Relaxed structures from a DFT study of Ge on In's site at the intrinsic stacking fault on (111) in InP (F-43m)

They can include metastable forms, forms that only their symmetry keeps from distorting, and reference structures, such as a clean host or a free molecule. Many lattices were held, and may come from another functional. Learned potentials proposed many of the starting structures, and made any amorphous part.

A periodic cell with the fault and a point defect at one site (1 Ge, 95 In and 96 P atoms, charge +1), relaxed in r2SCAN:
192
Lattice="12.6145 -7.283 0 0 14.566 0 0 0 27.4822" pbc="T T T"
P 6.311 -3.641 2.57
P 10.51 -3.638 2.563
P 0.001 0.001 2.564
P 4.207 0.001 2.565
P 8.413 0 2.571
P 2.104 3.643 2.565
P 6.314 3.645 2.561
P 10.512 3.642 2.571
P 0.002 7.286 2.57
P 4.207 7.286 2.571
P 8.41 7.283 2.571
P 2.104 10.921 2.563
In 8.413 -4.856 3.428
In 12.612 -4.852 3.412
In 6.309 -1.213 3.422
In 10.517 -1.213 3.427
In 4.212 2.432 3.412
In 8.41 2.427 3.428
In 2.104 6.07 3.422
In 6.307 6.069 3.428
In 10.515 6.071 3.423
In 0.001 9.714 3.428
In 4.208 9.714 3.427
In 2.104 13.349 3.412
P 8.417 -4.858 6.011
P 12.61 -4.85 5.993
P 6.311 -1.213 6.002
P 10.521 -1.214 6.01
P 4.214 2.433 5.993
P 8.407 2.425 6.011
P 2.105 6.072 6.002
P 6.303 6.068 6.011
P 10.513 6.07 6.004
P 0.001 9.719 6.011
P 4.21 9.718 6.01
P 2.105 13.346 5.993
In 2.105 1.215 6.804
In 10.521 -6.074 6.865
In 4.21 -2.418 6.864
In 8.415 -2.427 6.853
In 6.303 1.209 6.864
In 10.515 1.215 6.861
In 0.011 4.854 6.864
In 4.199 4.854 6.864
In 8.41 4.855 6.854
In 2.105 8.501 6.853
In 6.31 8.498 6.861
In 0.001 12.148 6.865
P 8.41 -2.426 9.433
P 2.104 1.215 9.386
P 10.514 1.215 9.444
P 8.413 4.857 9.434
P 2.105 8.496 9.432
P 6.309 8.497 9.444
P 10.528 -6.076 9.454
P 4.206 -2.411 9.453
P 6.295 1.207 9.453
P 0.015 4.847 9.453
P 4.194 4.847 9.453
P 0.003 12.155 9.454
In 6.309 -3.637 10.295
In 10.512 -3.639 10.283
In 0.037 0.021 10.3
In 4.172 0.021 10.299
In 8.409 0 10.296
In 2.105 3.602 10.299
In 6.311 3.643 10.283
In 10.515 3.646 10.297
In 0.005 7.281 10.295
In 4.204 7.282 10.296
In 8.415 7.282 10.297
In 2.105 10.922 10.282
P 6.275 -3.615 12.879
P 10.493 -3.631 12.865
P 8.37 0.013 12.88
P 0.155 0.089 12.934
P 4.048 0.09 12.934
P 2.102 3.462 12.933
P 6.325 3.651 12.865
P 10.542 3.668 12.881
P 0.007 7.242 12.879
P 4.197 7.242 12.88
P 8.448 7.296 12.881
P 2.102 10.902 12.864
In 8.391 -2.418 13.745
Ge 2.1 1.214 13.729
In 10.511 1.213 13.732
In 8.426 4.864 13.747
In 2.102 8.475 13.745
In 6.307 8.497 13.732
In 10.544 -6.035 13.754
In 12.6 -2.474 13.754
In 6.273 1.248 13.754
In 4.218 4.809 13.753
In 0.046 12.148 13.754
In 4.157 12.149 13.754
P 2.1 1.212 16.123
P 10.505 -6.063 16.321
P 8.406 -2.428 16.32
P 12.604 -2.429 16.321
P 6.309 1.22 16.321
P 10.512 1.212 16.309
P 4.211 4.854 16.32
P 8.407 4.854 16.321
P 2.101 8.494 16.32
P 6.306 8.497 16.309
P 0.002 12.129 16.32
P 4.198 12.129 16.321
In 4.205 -0.003 17.126
In 2.101 3.643 17.126
In 12.609 7.28 17.126
In 10.503 -3.639 17.192
In 8.415 -0.002 17.178
In 12.612 0.004 17.18
In 6.31 3.643 17.193
In 10.505 3.635 17.178
In 4.206 7.288 17.178
In 8.401 7.28 17.178
In 2.1 10.915 17.192
In 6.31 10.92 17.18
P 0.018 0.01 19.702
P 4.182 0.01 19.702
P 8.405 0.003 19.746
P 12.611 -0.006 19.748
P 2.1 3.616 19.702
P 10.515 3.64 19.746
P 4.205 7.277 19.746
P 8.41 7.286 19.747
P 6.3 10.925 19.748
P 10.506 -3.641 19.757
P 6.308 3.642 19.758
P 2.1 10.919 19.757
In 12.612 -4.857 20.6
In 6.291 -1.205 20.585
In 10.505 -1.212 20.614
In 4.202 2.426 20.6
In 8.413 2.429 20.614
In 12.612 2.421 20.614
In 2.102 6.05 20.585
In 6.31 6.071 20.614
In 10.524 6.076 20.584
In 4.203 9.704 20.614
In 8.403 9.712 20.614
In 2.1 13.351 20.6
P 2.1 -1.212 23.172
P 6.297 -1.21 23.162
P 10.508 -1.214 23.184
P 0 2.425 23.172
P 4.201 2.426 23.172
P 8.41 2.428 23.184
P 12.613 2.424 23.184
P 2.101 6.058 23.162
P 6.308 6.069 23.184
P 10.519 6.074 23.162
P 4.203 9.707 23.184
P 8.406 9.711 23.184
In 10.511 -6.069 24.036
In 8.4 -2.423 24.033
In 12.613 -2.431 24.036
In 2.101 1.213 24.038
In 6.305 1.213 24.036
In 10.51 1.213 24.046
In 4.203 4.853 24.036
In 8.417 4.86 24.033
In 2.101 8.486 24.033
In 6.306 8.495 24.046
In -0.001 12.138 24.036
In 4.201 12.139 24.036
P 10.512 -6.068 26.612
P 4.205 -2.427 26.611
P 8.405 -2.424 26.609
P 2.103 1.214 26.612
P 6.308 1.214 26.611
P 10.512 1.214 26.619
P 0 4.855 26.611
P 4.205 4.856 26.612
P 8.415 4.859 26.61
P 2.103 8.491 26.609
P 6.308 8.497 26.62
P 0.001 12.138 26.612
In 6.307 -3.64 27.473
In 10.508 -3.638 27.466
In 0 0 27.469
In 4.205 0 27.47
In 8.409 0.001 27.474
In 2.103 3.642 27.47
In 6.311 3.644 27.465
In 10.513 3.643 27.475
In 0.001 7.282 27.473
In 4.205 7.282 27.475
In 8.411 7.284 27.475
In 2.103 10.92 27.466

A periodic cell with the fault and a point defect at one site (1 Ge, 95 In and 96 P atoms, charge +1), relaxed in r2SCAN:
192
Lattice="12.6145 -7.283 0 0 14.566 0 0 0 27.4822" pbc="T T T"
P 6.322 -3.65 2.579
P 10.511 -3.637 2.571
P 0 0 2.564
P 4.209 -0.001 2.572
P 8.41 0 2.562
P 2.103 3.646 2.572
P 6.292 3.633 2.579
P 10.509 3.639 2.572
P 0 7.3 2.579
P 4.205 7.283 2.562
P 8.406 7.282 2.572
P 2.106 10.922 2.572
In 8.425 -4.864 3.445
In 2.104 -1.214 3.409
In 6.313 -1.219 3.419
In 10.514 -1.206 3.418
In 0 2.429 3.409
In 4.19 2.419 3.445
In 8.403 2.425 3.419
In 2.101 6.077 3.419
In 6.301 6.065 3.418
In 10.511 6.069 3.409
In 0 9.729 3.445
In 4.212 9.708 3.419
P 8.439 -4.873 6.04
P 2.113 -1.22 5.995
P 6.319 -1.22 5.999
P 10.512 -1.201 5.999
P 0 2.439 5.995
P 4.175 2.411 6.04
P 8.398 2.42 5.999
P 2.103 6.083 5.999
P 6.295 6.063 5.999
P 10.501 6.063 5.995
P 0 9.744 6.04
P 4.216 9.704 5.999
In 4.219 -2.436 6.841
In 8.395 4.847 6.841
In 0 4.872 6.841
In 10.555 -6.094 6.866
In 8.422 -2.431 6.859
In 2.06 1.189 6.866
In 6.298 1.204 6.859
In 10.509 1.226 6.859
In 4.192 4.853 6.859
In 2.106 8.509 6.859
In 6.316 8.488 6.859
In 0 12.187 6.865
P 8.443 -2.453 9.437
P 4.222 -2.438 9.417
P 6.27 1.197 9.437
P 10.516 1.254 9.437
P 4.172 4.832 9.437
P 8.392 4.845 9.417
P 0 4.876 9.417
P 2.098 8.538 9.437
P 6.345 8.48 9.437
P 10.667 -6.16 9.495
P 1.949 1.125 9.495
P 0 12.317 9.495
In 6.326 -3.653 10.298
In 10.559 -3.653 10.312
Ge 0.002 0 10.29
In 4.172 -0.035 10.313
In 8.409 -0.001 10.296
In 2.056 3.631 10.313
In 6.288 3.63 10.298
In 10.498 3.687 10.313
In 8.443 7.247 10.313
In 0 7.304 10.298
In 4.205 7.284 10.297
In 2.116 10.971 10.312
P 0.002 0 12.684
P 6.308 -3.642 12.873
P 10.516 -3.634 12.878
P 4.211 -0.007 12.879
P 8.41 -0.001 12.873
P 6.307 3.641 12.873
P 10.504 3.639 12.879
P 2.1 3.65 12.879
P 0 7.283 12.873
P 4.205 7.283 12.873
P 8.405 7.276 12.879
P 2.111 10.923 12.878
In 10.51 -6.068 13.689
In 8.403 -2.426 13.743
In 2.107 1.216 13.69
In 6.314 1.218 13.743
In 10.513 1.206 13.743
In 4.212 4.858 13.743
In 2.101 8.489 13.743
In 6.302 8.501 13.743
In 0 12.133 13.69
In 4.211 -2.432 13.75
In 0 4.862 13.751
In 8.404 4.851 13.751
P 10.531 -6.08 16.272
P 4.209 -2.43 16.32
P 8.412 -2.43 16.317
P 2.085 1.204 16.272
P 6.306 1.213 16.317
P 10.513 1.216 16.316
P 0 4.86 16.32
P 4.204 4.854 16.317
P 8.406 4.853 16.321
P 2.102 8.499 16.317
P 6.31 8.496 16.317
P 0 12.159 16.272
In 10.516 -3.652 17.161
In 6.311 -3.644 17.182
In 0.001 0 17.183
In 4.195 0.002 17.161
In 8.41 0 17.177
In 2.1 3.632 17.161
In 6.304 3.639 17.182
In 10.519 3.649 17.161
In 0.001 7.287 17.182
In 4.206 7.283 17.177
In 8.421 7.285 17.161
In 2.096 10.932 17.161
P 10.512 -3.649 19.735
P 0.001 0 19.75
P 4.199 0.003 19.735
P 8.41 0 19.748
P 2.103 3.634 19.735
P 10.519 3.644 19.735
P 4.205 7.283 19.748
P 8.416 7.286 19.735
P 2.097 10.927 19.736
P 6.306 -3.641 19.751
P 6.309 3.642 19.751
P 0.001 7.281 19.751
In 8.41 -4.856 20.606
In 2.105 -1.215 20.607
In 6.303 -1.21 20.602
In 10.511 -1.22 20.602
In 0.001 2.43 20.607
In 4.205 2.427 20.606
In 8.416 2.43 20.602
In 2.104 6.063 20.602
In 6.313 6.073 20.602
In 10.511 6.068 20.608
In 0 9.711 20.606
In 4.199 9.712 20.602
P 8.41 -4.856 23.18
P 2.104 -1.215 23.183
P 6.305 -1.213 23.178
P 10.513 -1.217 23.178
P 0.001 2.428 23.183
P 4.206 2.427 23.18
P 8.412 2.429 23.178
P 2.103 6.066 23.178
P 6.31 6.07 23.178
P 10.512 6.068 23.183
P 0 9.71 23.18
P 4.203 9.712 23.178
In 10.512 -6.069 24.039
In 4.206 -2.428 24.043
In 8.409 -2.427 24.035
In 2.104 1.214 24.039
In 6.309 1.215 24.036
In 10.513 1.212 24.035
In 0.001 4.856 24.043
In 4.207 4.856 24.036
In 8.41 4.855 24.043
In 2.103 8.495 24.035
In 6.306 8.498 24.035
In 0.001 12.137 24.039
P 10.511 -6.068 26.617
P 4.209 -2.43 26.623
P 8.41 -2.428 26.613
P 2.104 1.215 26.617
P 6.307 1.214 26.614
P 10.513 1.214 26.613
P 0.001 4.86 26.623
P 4.205 4.855 26.614
P 8.406 4.853 26.623
P 2.102 8.497 26.613
P 6.308 8.497 26.613
P 0 12.137 26.617
In 6.314 -3.645 27.477
In 10.511 -3.64 27.471
In 0.001 0 27.465
In 4.207 0.001 27.472
In 8.41 0 27.466
In 2.104 3.643 27.472
In 6.302 3.638 27.478
In 10.512 3.64 27.472
In 0 7.29 27.477
In 4.205 7.283 27.466
In 8.408 7.284 27.471
In 2.103 10.923 27.472

A periodic cell with the fault and a point defect at one site (1 Ge, 95 In and 96 P atoms, charge +1), relaxed in r2SCAN:
192
Lattice="12.6145 -7.283 0 0 14.566 0 0 0 27.4822" pbc="T T T"
In 8.41 0 -0.002
In 4.205 7.283 -0.002
P 6.302 -3.639 2.559
P 10.512 -3.642 2.562
P 0 0 2.562
P 4.205 0 2.562
P 8.41 0 2.573
P 2.103 3.641 2.562
P 6.312 3.644 2.559
P 10.512 3.641 2.562
P 0 7.277 2.56
P 4.205 7.283 2.573
P 8.409 7.283 2.562
P 2.102 10.924 2.562
In 8.406 -4.853 3.416
In 2.103 -1.214 3.42
In 6.306 -1.215 3.426
In 10.513 -1.215 3.426
In 0 2.427 3.42
In 4.209 2.43 3.416
In 8.41 2.429 3.426
In 2.101 6.068 3.426
In 6.309 6.068 3.426
In 10.512 6.069 3.42
In 0 9.706 3.416
In 4.205 9.712 3.426
P 8.405 -4.853 5.995
P 2.103 -1.215 5.998
P 6.306 -1.216 6.005
P 10.513 -1.214 6.005
P 0 2.428 5.998
P 4.209 2.43 5.995
P 8.408 2.428 6.005
P 2.1 6.069 6.005
P 6.308 6.067 6.005
P 10.511 6.068 5.998
P 0 9.705 5.994
P 4.206 9.711 6.005
In 10.508 -6.067 6.844
In 2.107 1.216 6.844
In 0 12.133 6.844
In 4.203 -2.427 6.862
In 8.411 -2.428 6.859
In 6.306 1.212 6.859
In 10.511 1.215 6.859
In 0 4.853 6.862
In 4.203 4.855 6.859
In 8.411 4.856 6.862
In 2.103 8.498 6.859
In 6.308 8.495 6.859
P 10.506 -6.067 9.424
P 4.203 -2.427 9.445
P 8.414 -2.429 9.44
P 2.107 1.217 9.423
P 6.304 1.21 9.44
P 10.511 1.218 9.44
P 0 4.852 9.445
P 4.2 4.854 9.441
P 8.412 4.856 9.445
P 2.103 8.501 9.44
P 6.31 8.493 9.441
P 0 12.132 9.423
In 0 0 10.243
In 6.309 -3.643 10.291
In 10.514 -3.648 10.302
In 4.198 0.002 10.302
In 8.409 0 10.297
In 2.101 3.635 10.302
In 6.306 3.64 10.291
In 10.517 3.645 10.302
In 0 7.285 10.291
In 4.204 7.283 10.297
In 8.415 7.284 10.302
In 2.098 10.929 10.302
P 0 0 12.831
P 10.513 -3.658 12.897
P 6.308 -3.642 12.877
P 4.19 0.008 12.897
P 8.41 0 12.885
P 2.102 3.625 12.897
P 6.307 3.641 12.877
P 10.527 3.65 12.897
P 0 7.283 12.877
P 4.205 7.283 12.886
P 8.425 7.29 12.898
P 2.089 10.933 12.897
In 10.548 -6.09 13.743
In 4.206 -2.429 13.727
In 8.41 -2.431 13.737
In 2.067 1.193 13.743
In 6.305 1.215 13.737
In 10.515 1.215 13.737
In 0 4.856 13.727
In 4.205 4.852 13.737
In 8.409 4.854 13.727
In 2.1 8.498 13.737
In 6.311 8.498 13.737
In 0 12.179 13.743
P 8.44 -2.453 16.321
P 4.222 -2.437 16.311
P 6.271 1.201 16.321
P 10.521 1.252 16.321
P 4.176 4.83 16.321
P 8.394 4.846 16.311
P 0.001 4.874 16.311
P 2.096 8.535 16.321
P 6.346 8.484 16.321
P 10.669 -6.159 16.377
P 1.947 1.124 16.378
P 0.001 12.318 16.377
In 6.326 -3.651 17.182
In 10.555 -3.654 17.191
Ge 0.001 0 17.174
In 4.173 -0.03 17.191
In 8.411 0 17.169
In 2.061 3.629 17.191
In 6.291 3.631 17.182
In 10.503 3.684 17.191
In 0.001 7.303 17.183
In 4.206 7.283 17.169
In 8.443 7.253 17.191
In 2.113 10.967 17.19
P 0.002 0 19.555
P 8.41 0 19.74
P 4.205 7.283 19.74
P 6.307 -3.641 19.751
P 10.505 -3.64 19.752
P 4.21 0.007 19.752
P 2.111 3.642 19.752
P 6.31 3.643 19.751
P 10.516 3.634 19.751
P 0.001 7.282 19.751
P 8.406 7.29 19.752
P 2.1 10.917 19.751
In 8.404 -4.851 20.621
In 2.108 -1.216 20.56
In 6.314 -1.215 20.612
In 10.511 -1.207 20.612
In 0.001 2.432 20.56
In 4.213 2.432 20.621
In 8.406 2.423 20.612
In 2.105 6.075 20.612
In 6.302 6.068 20.612
In 10.509 6.067 20.559
In 0.001 9.703 20.621
In 4.21 9.706 20.612
P 2.082 -1.202 23.136
P 0.001 2.403 23.136
P 10.534 6.082 23.135
P 8.407 -4.853 23.187
P 6.305 -1.209 23.18
P 10.511 -1.218 23.18
P 4.209 2.43 23.187
P 8.416 2.428 23.18
P 2.105 6.064 23.18
P 6.311 6.073 23.18
P 0.001 9.707 23.187
P 4.2 9.711 23.18
In 10.512 -6.069 24.033
In 4.19 -2.419 24.018
In 8.406 -2.425 24.046
In 2.104 1.214 24.033
In 6.313 1.217 24.046
In 10.513 1.209 24.047
In 0.001 4.838 24.018
In 4.21 4.858 24.047
In 8.426 4.865 24.018
In 2.103 8.491 24.046
In 6.303 8.5 24.046
In 0.001 12.138 24.033
P 10.514 -6.07 26.605
P 4.196 -2.422 26.595
P 8.408 -2.426 26.617
P 2.101 1.213 26.605
P 6.31 1.215 26.617
P 10.513 1.211 26.617
P 0.001 4.844 26.594
P 4.208 4.857 26.617
P 8.42 4.861 26.594
P 2.103 8.494 26.617
P 6.305 8.498 26.617
P 0 12.14 26.605
In 6.299 -3.636 27.465
In 10.512 -3.643 27.469
In 0.001 0 27.469
In 4.205 0.001 27.47
In 2.103 3.64 27.47
In 6.317 3.647 27.465
In 10.514 3.642 27.469
In 0.001 7.272 27.465
In 8.411 7.284 27.47
In 2.102 10.925 27.469

A periodic cell with the fault and a point defect at one site (1 Ge, 95 In and 96 P atoms, charge +1), relaxed in r2SCAN:
192
Lattice="12.6145 -7.283 0 0 14.566 0 0 0 27.4822" pbc="T T T"
In 10.506 -3.636 0.004
In 6.317 3.646 0.004
In 2.104 10.916 0.004
P 0.021 0.011 2.52
P 4.184 0.012 2.522
P 2.102 3.617 2.522
P 10.509 -3.64 2.571
P 8.407 0.004 2.565
P 12.613 -0.005 2.564
P 6.31 3.643 2.571
P 10.517 3.642 2.565
P 4.206 7.279 2.565
P 8.412 7.287 2.565
P 2.102 10.921 2.57
P 6.302 10.925 2.564
In 8.405 -4.853 3.43
In 2.102 -1.214 3.418
In 6.292 -1.205 3.403
In 10.508 -1.212 3.43
In 0 2.427 3.418
In 4.205 2.428 3.419
In 8.414 2.43 3.43
In 2.102 6.052 3.402
In 6.312 6.071 3.43
In 10.527 6.078 3.403
In 0 9.705 3.43
In 4.204 9.706 3.43
P 8.406 -4.854 6.001
P 2.1 -1.212 5.99
P 6.297 -1.209 5.979
P 10.508 -1.213 6
P 0 2.426 5.99
P 4.201 2.426 5.99
P 8.41 2.428 6.001
P 12.613 2.425 6.001
P 2.1 6.059 5.979
P 6.307 6.07 6.001
P 10.519 6.074 5.979
P 4.203 9.708 6
In 8.416 4.859 6.849
In 10.511 -6.069 6.853
In 8.4 -2.423 6.85
In 12.613 -2.43 6.853
In 2.101 1.213 6.856
In 6.304 1.214 6.853
In 10.511 1.213 6.864
In 4.203 4.854 6.853
In 2.101 8.487 6.85
In 6.306 8.497 6.864
In -0.001 12.138 6.853
In 4.202 12.138 6.853
P 4.203 -2.428 9.428
P 8.404 -2.426 9.426
P 12.613 -2.429 9.428
P 2.1 1.213 9.43
P 6.305 1.212 9.428
P 10.51 1.213 9.437
P 4.202 4.855 9.428
P 8.411 4.856 9.425
P 12.612 4.855 9.428
P 2.1 8.492 9.426
P 6.305 8.496 9.438
P 10.51 8.496 9.428
In 6.305 -3.64 10.295
In 10.508 -3.641 10.287
In 4.203 -0.001 10.292
In 8.406 -0.002 10.295
In 2.1 3.641 10.292
In 6.307 3.642 10.285
In 10.51 3.642 10.295
In 0 7.281 10.294
In 4.201 7.282 10.295
In 8.409 7.281 10.295
In 12.612 7.282 10.292
In 2.1 10.922 10.287
P 6.308 -3.639 12.879
P 10.511 -3.642 12.871
P 4.205 -0.001 12.876
P 8.407 -0.003 12.879
P 2.101 3.642 12.876
P 6.306 3.641 12.87
P 10.509 3.643 12.878
P 0.002 7.283 12.879
P 4.2 7.283 12.879
P 8.409 7.279 12.878
P 12.612 7.282 12.876
P 2.101 10.924 12.871
In 10.51 -6.068 13.733
In 8.413 -2.431 13.741
In 12.612 -2.429 13.734
In 2.101 1.213 13.728
In 6.306 1.215 13.734
In 10.511 1.213 13.729
In 4.205 4.854 13.734
In 8.404 4.852 13.741
In 2.101 8.502 13.741
In 6.306 8.496 13.729
In 0 12.136 13.733
In 4.202 12.137 13.734
P 4.208 -2.429 16.322
P 8.425 -2.435 16.33
P 2.104 1.214 16.316
P 6.311 1.214 16.322
P 10.513 1.214 16.314
P 8.396 4.847 16.33
P 0 4.858 16.322
P 4.206 4.858 16.322
P 12.613 4.853 16.321
P 2.103 8.513 16.33
P 6.308 8.497 16.314
P 10.51 8.496 16.321
In 10.528 -3.65 17.194
In 6.314 -3.643 17.167
In 0 0 17.157
In 4.207 0 17.16
In 8.415 -0.003 17.168
In 2.104 3.643 17.16
In 6.294 3.634 17.195
In 10.507 3.64 17.168
In 0.002 7.29 17.167
In 4.205 7.289 17.168
In 8.405 7.279 17.168
In 2.103 10.942 17.194
P 6.321 -3.647 19.748
P 4.218 -0.005 19.746
P 8.423 -0.006 19.749
P 10.504 3.636 19.749
P 2.105 3.653 19.746
P 0.003 7.295 19.748
P 4.207 7.296 19.749
P 8.402 7.277 19.749
P 12.607 7.278 19.744
P 10.544 -3.659 19.788
P 6.281 3.625 19.788
P 2.105 10.959 19.787
In 2.105 -1.165 20.615
In 6.324 -1.221 20.595
In 10.527 -1.217 20.607
In 0.045 2.404 20.616
In 4.166 2.404 20.617
In 8.404 2.419 20.608
In 2.105 6.085 20.595
In 6.298 6.067 20.608
In 10.502 6.062 20.595
In -0.001 9.722 20.607
In 4.211 9.723 20.607
In 8.42 9.702 20.607
P 8.449 -4.869 23.185
P 6.325 -1.222 23.173
P 10.546 -1.236 23.185
P 2.107 -1.035 23.245
P 0.158 2.34 23.246
P 4.054 2.339 23.246
P 8.377 2.413 23.186
P 6.279 6.046 23.186
P 2.105 6.087 23.173
P 10.501 6.061 23.173
P 0.009 9.75 23.185
P 4.204 9.749 23.185
In 8.431 -2.436 24.044
Ge 2.106 1.214 24.042
In 10.516 1.215 24.038
In 8.396 4.846 24.044
In 2.107 8.517 24.044
In 6.311 8.497 24.038
In 4.218 -2.385 24.059
In 6.279 1.185 24.059
In 0.044 4.843 24.059
In 4.166 4.843 24.059
In 12.609 4.898 24.057
In 10.548 8.468 24.058
P 2.104 1.214 26.423
P 10.508 -6.062 26.619
P 8.41 -2.426 26.614
P 12.609 -2.426 26.62
P 6.314 1.22 26.62
P 10.514 1.214 26.609
P 4.215 4.857 26.62
P 8.413 4.856 26.614
P 2.105 8.496 26.614
P 6.309 8.497 26.609
P 0.005 12.13 26.618
P 4.204 12.131 26.619
In 4.21 -0.002 27.428
In 2.104 3.645 27.428
In 12.612 7.281 27.426
In 6.315 -3.645 27.479
In 8.418 -0.002 27.479
In 10.509 3.637 27.479
In 0.001 7.291 27.478
In 4.208 7.291 27.479
In 8.405 7.281 27.479

A periodic cell with the fault and a point defect at one site (1 Ge, 95 In and 96 P atoms, charge +1), relaxed in r2SCAN:
192
Lattice="12.6145 -7.283 0 0 14.566 0 0 0 27.4822" pbc="T T T"
In 10.553 -3.653 0.009
In 4.173 -0.029 0.009
In 2.061 3.629 0.009
In 10.502 3.684 0.01
In 8.441 7.254 0.009
In 2.112 10.967 0.009
P 0 0.001 2.376
P 6.306 -3.64 2.565
P 10.504 -3.64 2.57
P 4.211 0.007 2.57
P 8.41 0 2.561
P 2.112 3.643 2.57
P 6.309 3.643 2.565
P 10.516 3.634 2.57
P 0.001 7.281 2.565
P 4.205 7.284 2.561
P 8.405 7.29 2.57
P 2.1 10.917 2.57
In 8.402 -4.85 3.438
In 2.107 -1.216 3.378
In 6.314 -1.216 3.431
In 10.512 -1.206 3.43
In 0.001 2.433 3.378
In 4.214 2.433 3.438
In 8.405 2.424 3.431
In 2.104 6.077 3.431
In 6.301 6.067 3.43
In 10.508 6.067 3.378
In 0.001 9.702 3.438
In 4.211 9.707 3.431
P 8.407 -4.853 6.004
P 2.082 -1.201 5.954
P 6.305 -1.209 5.999
P 10.511 -1.218 5.999
P 0.001 2.404 5.954
P 4.209 2.43 6.004
P 8.416 2.429 5.999
P 2.106 6.065 5.999
P 6.311 6.074 5.998
P 10.534 6.082 5.954
P 0.001 9.707 6.004
P 4.201 9.712 5.999
In 4.19 -2.418 6.836
In 0.001 4.838 6.836
In 8.426 4.865 6.836
In 10.513 -6.068 6.851
In 8.406 -2.425 6.864
In 2.104 1.215 6.851
In 6.313 1.217 6.865
In 10.514 1.209 6.864
In 4.211 4.858 6.864
In 2.103 8.492 6.864
In 6.304 8.501 6.864
In 0.001 12.138 6.851
P 10.515 -6.07 9.423
P 4.196 -2.422 9.412
P 8.409 -2.427 9.434
P 2.101 1.213 9.423
P 6.309 1.215 9.434
P 10.513 1.213 9.434
P 0.001 4.845 9.412
P 4.207 4.856 9.434
P 8.42 4.861 9.412
P 2.103 8.495 9.434
P 6.307 8.498 9.434
P 0.001 12.141 9.423
In 6.299 -3.636 10.286
In 10.514 -3.643 10.292
In 0.001 0 10.293
In 4.204 0.001 10.292
In 8.411 0 10.298
In 2.103 3.64 10.292
In 6.317 3.647 10.287
In 10.514 3.643 10.292
In 0.001 7.274 10.287
In 4.206 7.283 10.298
In 8.413 7.284 10.292
In 2.102 10.926 10.292
P 6.304 -3.639 12.868
P 10.513 -3.641 12.873
P 0 0 12.873
P 4.204 -0.001 12.873
P 8.41 0 12.877
P 2.101 3.642 12.873
P 6.311 3.644 12.869
P 10.511 3.643 12.873
P 0 7.279 12.869
P 4.205 7.283 12.877
P 8.411 7.282 12.873
P 2.103 10.926 12.873
In 10.512 -6.069 13.734
In 4.205 -2.427 13.74
In 8.408 -2.429 13.731
In 2.103 1.214 13.734
In 6.306 1.217 13.732
In 10.515 1.214 13.732
In 0 4.855 13.74
In 4.206 4.854 13.732
In 8.41 4.856 13.74
In 2.1 8.496 13.732
In 6.308 8.5 13.732
In 0 12.138 13.734
P 10.511 -6.068 16.318
P 4.208 -2.429 16.325
P 8.408 -2.428 16.315
P 2.102 1.215 16.317
P 6.306 1.216 16.315
P 10.512 1.215 16.315
P -0.001 4.86 16.325
P 4.205 4.855 16.315
P 8.406 4.854 16.325
P 2.1 8.497 16.315
P 6.307 8.498 16.315
P -0.001 12.138 16.317
In 6.312 -3.644 17.18
In 10.51 -3.64 17.171
In 0 0.001 17.167
In 4.205 0.002 17.171
In 8.409 0.001 17.165
In 2.103 3.643 17.171
In 6.301 3.639 17.18
In 10.512 3.641 17.171
In -0.001 7.29 17.18
In 4.204 7.284 17.165
In 8.408 7.285 17.171
In 2.102 10.924 17.171
P -0.001 0.001 19.748
P 8.408 0.001 19.744
P 4.204 7.284 19.744
P 6.32 -3.649 19.763
P 10.51 -3.637 19.753
P 4.207 0 19.753
P 2.102 3.646 19.753
P 6.292 3.634 19.763
P 10.509 3.64 19.753
P -0.001 7.3 19.763
P 8.405 7.283 19.753
P 2.104 10.923 19.753
In 8.423 -4.863 20.627
In 2.103 -1.214 20.592
In 6.311 -1.216 20.601
In 10.512 -1.207 20.601
In -0.001 2.43 20.592
In 4.189 2.42 20.627
In 8.403 2.426 20.601
In 2.101 6.076 20.601
In 6.301 6.066 20.601
In 10.51 6.069 20.592
In -0.001 9.729 20.627
In 4.21 9.709 20.601
P 8.438 -4.872 23.221
P 2.111 -1.219 23.179
P 6.317 -1.22 23.182
P 10.511 -1.201 23.182
P -0.001 2.44 23.178
P 4.175 2.412 23.221
P 8.398 2.422 23.182
P 2.101 6.083 23.182
P 6.296 6.063 23.182
P 10.502 6.064 23.178
P -0.001 9.745 23.222
P 4.215 9.705 23.182
In 10.553 -6.092 24.049
In 4.217 -2.435 24.028
In 8.421 -2.43 24.041
In 2.06 1.191 24.05
In 6.298 1.206 24.041
In 10.507 1.226 24.041
In 8.396 4.848 24.028
In -0.001 4.872 24.028
In 4.192 4.853 24.041
In 2.105 8.51 24.041
In 6.315 8.488 24.041
In -0.001 12.187 24.05
P 8.44 -2.45 26.619
P 4.219 -2.436 26.606
P 6.272 1.199 26.619
P 10.517 1.253 26.619
P 4.174 4.833 26.619
P 8.394 4.847 26.606
P 0 4.873 26.606
P 2.098 8.536 26.619
P 6.343 8.482 26.619
P 10.665 -6.157 26.679
P 1.948 1.126 26.679
P 0 12.317 26.679
In 6.325 -3.651 27.477
Ge 0 0.001 27.476
In 8.41 0.001 27.473
In 6.289 3.632 27.477
In 0 7.304 27.477
In 4.205 7.284 27.473
